Relaxed structures: FrMnSb

In FrMnSb, every Sb atom was replaced by P, As or Bi. Each began in the structure of FrMnSb, and the atoms and the lattice relaxed within its symmetry.

FrMnSb (P4/nmm), spin-polarized, relaxed in SOGGA (VASP):
{"group": "P4/nmm", "origin": 2, "cell": {"a": 4.546, "c": 9.41}, "sites": [["Fr", "2c", 0.25, 0.25, 0.652], ["Mn", "2a", 0.25, 0.75, 0], ["Sb", "2c", 0.25, 0.25, 0.1559]]}

FrMnBi (P4/nmm), spin-polarized, relaxed in SOGGA (VASP):
{"group": "P4/nmm", "origin": 2, "cell": {"a": 4.695, "c": 9.338}, "sites": [["Bi", "2c", 0.25, 0.25, 0.1638], ["Fr", "2c", 0.25, 0.25, 0.6512], ["Mn", "2a", 0.25, 0.75, 0]]}

FrMnBi (P4/nmm), held on the lattice of FrMnSb, spin-polarized, relaxed in PBEsol (VASP):
{"group": "P4/nmm", "origin": 2, "cell": {"a": 4.577, "c": 9.457}, "sites": [["Bi", "2c", 0.25, 0.25, 0.167], ["Fr", "2c", 0.25, 0.25, 0.6429], ["Mn", "2a", 0.25, 0.75, 0]]}
